Relaxed surfaces of NiBe3 (Fm-3m)

Miller indices refer to the conventional cell with roughly a = 5.1 Å. A slab's termination, or an adsorbate's site, needn't be the most stable one. Unless it was free, the lattice is the bulk crystal's, which may come from another functional.

A (110) slab (21 Be and 7 Ni atoms), relaxed in r2SCAN:
28
Lattice="3.6144 0 0 0 5.1116 0 0 0 24.8233" pbc="T T F"
Be 1.807 1.223 6.919
Be 1.807 3.888 6.919
Ni 0 0 7.102
Be 0 2.556 7.1
Ni 1.807 2.556 8.708
Be 1.807 0 8.783
Be 0 1.279 8.846
Be 0 3.833 8.846
Ni 0 0 10.619
Be 1.807 1.305 10.578
Be 0 2.556 10.628
Be 1.807 3.807 10.578
Be 1.807 0 12.412
Be 0 1.28 12.412
Ni 1.807 2.556 12.412
Be 0 3.831 12.412
Ni 0 0 14.204
Be 1.807 1.305 14.246
Be 0 2.556 14.196
Be 1.807 3.807 14.246
Be 1.807 0 16.04
Be 0 1.279 15.977
Be 0 3.833 15.977
Ni 1.807 2.556 16.115
Ni 0 0 17.721
Be 0 2.556 17.723
Be 1.807 1.223 17.905
Be 1.807 3.888 17.905

A (111) slab (30 Be and 10 Ni atoms), relaxed in r2SCAN with the first 18 atoms held:
40
Lattice="3.6144 0 0 0 6.2604 0 0 0 28.7359" pbc="T T F"
Ni 0 2.087 11.417
Ni 1.807 5.217 11.417
Be 1.807 1.043 12.155
Be 0 4.174 12.155
Be 0 0 12.892
Be 1.807 3.13 12.892
Be 0 2.087 13.63
Be 1.807 5.217 13.63
Ni 1.807 1.043 14.368
Ni 0 4.174 14.368
Be 0 0 15.106
Be 1.807 3.13 15.106
Be 0 2.087 15.844
Be 1.807 5.217 15.844
Be 1.807 1.043 16.581
Be 0 4.174 16.581
Ni 0 0 17.319
Ni 1.807 3.13 17.319
Be 0 1.873 7.276
Be 1.807 0.616 7.614
Be 0 4.094 7.833
Ni 1.807 2.774 8.25
Ni 0 6.252 8.602
Be 1.807 4.985 8.945
Be 0 2.148 9.346
Be 1.807 0.947 9.89
Be 0 4.253 10.008
Be 1.807 3.113 10.556
Be 0 0.017 10.77
Be 0 2.07 17.966
Be 1.807 5.235 18.18
Be 0 4.094 18.728
Be 1.807 1.14 18.846
Be 0 6.199 19.39
Be 1.807 3.363 19.791
Ni 0 2.095 20.134
Ni 1.807 5.573 20.486
Be 0 4.253 20.902
Be 1.807 1.471 21.122
Be 0 0.214 21.46

A (100) slab (18 Be and 6 Ni atoms), relaxed in r2SCAN with the first 8 atoms held:
24
Lattice="3.6144 0 0 0 3.6144 0 0 0 28.0368" pbc="T T F"
Ni 0 0 12.102
Be 1.807 1.807 12.102
Be 1.807 0 13.379
Be 0 1.807 13.379
Be 0 0 14.657
Ni 1.807 1.807 14.657
Be 1.807 0 15.935
Be 0 1.807 15.935
Ni 0 0 7.03
Be 1.807 1.807 7.04
Be 1.807 0 8.248
Be 0 1.807 8.248
Be 0 0 9.541
Ni 1.807 1.807 9.567
Be 1.807 0 10.821
Be 0 1.807 10.821
Ni 0 0 17.205
Be 1.807 1.807 17.209
Be 1.807 0 18.492
Be 0 1.807 18.492
Be 0 0 19.738
Ni 1.807 1.807 19.856
Be 1.807 0 20.956
Be 0 1.807 20.956

A (331) slab (54 Be and 18 Ni atoms), relaxed in r2SCAN:
72
Lattice="3.6144 0 0 0 15.7549 0 0 0 24.5341" pbc="T T F"
Be 1.807 0.817 7.12
Be 0 2.061 7.154
Be 0 6.937 7.361
Be 1.807 14.416 7.474
Be 0 9.178 7.553
Ni 0 15.576 7.872
Be 1.807 5.321 8.059
Be 1.807 11.974 8.103
Ni 1.807 7.679 8.184
Be 0 13.288 8.216
Ni 1.807 2.663 8.271
Be 0 3.884 8.498
Be 1.807 9.773 8.783
Ni 0 11.065 8.788
Be 0 1.692 9.237
Ni 0 5.913 9.21
Be 1.807 0.353 9.326
Be 0 8.271 9.433
Ni 1.807 13.73 9.548
Be 1.807 4.393 10.049
Be 0 14.913 9.951
Be 1.807 6.697 10.053
Be 1.807 2.183 10.445
Be 1.807 11.343 10.392
Be 0 12.667 10.387
Be 0 10.08 10.689
Ni 1.807 8.71 10.902
Be 0 3.057 11.124
Ni 0 0.868 11.231
Be 0 5.145 11.337
Be 0 7.27 11.269
Be 1.807 15.215 11.404
Be 1.807 12.924 11.968
Be 0 14.182 12.042
Be 1.807 6.051 12.11
Ni 1.807 3.731 12.267
Ni 0 11.609 12.267
Be 1.807 1.412 12.424
Be 0 9.036 12.492
Be 1.807 10.293 12.566
Be 1.807 8.003 13.13
Be 0 2.318 13.197
Be 0 0.193 13.265
Ni 0 6.595 13.303
Be 0 4.406 13.41
Ni 1.807 14.508 13.632
Be 0 13.138 13.845
Be 1.807 5.279 14.089
Be 0 10.551 14.147
Be 1.807 11.875 14.142
Be 1.807 0.766 14.482
Be 1.807 3.07 14.485
Be 0 8.305 14.583
Ni 1.807 9.488 14.986
Be 0 14.947 15.101
Be 1.807 7.109 15.208
Ni 0 1.55 15.324
Be 0 5.771 15.297
Ni 0 12.153 15.746
Be 1.807 13.445 15.751
Be 0 3.579 16.036
Ni 1.807 4.8 16.263
Be 0 9.93 16.318
Be 1.807 11.244 16.431
Ni 1.807 15.539 16.35
Be 1.807 2.142 16.475
Ni 0 7.642 16.662
Be 0 14.04 16.981
Be 1.807 8.802 17.06
Be 0 0.526 17.173
Be 0 5.402 17.381
Be 1.807 6.645 17.414

A (210) slab (54 Be and 18 Ni atoms), relaxed in r2SCAN:
72
Lattice="5.1116 0 0 0 11.4298 0 0 0 24.2669" pbc="T T F"
Be 1.214 1.698 7.108
Be 3.897 1.698 7.108
Be 2.556 0.033 7.639
Ni 0 0.057 7.672
Ni 2.556 5.879 7.735
Be 0 5.838 7.802
Be 1.3 4.034 8.018
Be 3.811 4.034 8.018
Be 1.171 9.668 8.013
Be 3.941 9.668 8.013
Ni 2.556 2.338 8.609
Ni 0 7.889 8.653
Be 2.556 7.969 8.732
Be 0 2.344 8.756
Be 1.286 0.618 9.343
Be 3.826 0.618 9.343
Be 1.317 6.294 9.427
Be 3.795 6.294 9.427
Ni 2.556 10.217 9.637
Ni 0 4.531 9.82
Be 2.556 4.521 9.789
Be 0 10.291 9.758
Be 1.314 2.841 10.411
Be 3.797 2.841 10.411
Be 1.238 8.582 10.377
Be 3.873 8.582 10.377
Ni 0 1.173 11.06
Be 2.556 1.16 11.055
Be 0 6.891 11.097
Ni 2.556 6.958 11.093
Be 1.302 10.825 11.429
Be 3.81 10.825 11.429
Be 1.309 5.143 11.502
Be 3.803 5.143 11.502
Be 0 3.429 12.133
Ni 2.556 3.429 12.133
Ni 0 9.144 12.133
Be 2.556 9.144 12.133
Be 1.309 1.715 12.765
Be 3.803 1.715 12.765
Be 1.302 7.463 12.838
Be 3.81 7.463 12.838
Ni 0 5.685 13.207
Be 2.556 5.697 13.212
Ni 2.556 11.33 13.174
Be 0 11.397 13.17
Be 1.314 4.017 13.856
Be 3.797 4.017 13.856
Be 1.238 9.706 13.89
Be 3.873 9.706 13.89
Ni 0 2.327 14.447
Be 2.556 2.337 14.478
Be 0 7.996 14.509
Ni 2.556 8.071 14.63
Be 1.317 0.564 14.839
Be 3.795 0.564 14.839
Be 1.286 6.24 14.924
Be 3.826 6.24 14.924
Be 0 4.514 15.511
Be 2.556 10.319 15.535
Ni 0 10.399 15.614
Ni 2.556 4.52 15.658
Be 1.3 2.824 16.249
Be 3.811 2.824 16.249
Be 1.171 8.62 16.254
Be 3.941 8.62 16.254
Be 0 1.02 16.465
Ni 2.556 0.979 16.532
Ni 0 6.801 16.595
Be 2.556 6.825 16.628
Be 1.214 5.16 17.158
Be 3.897 5.16 17.158
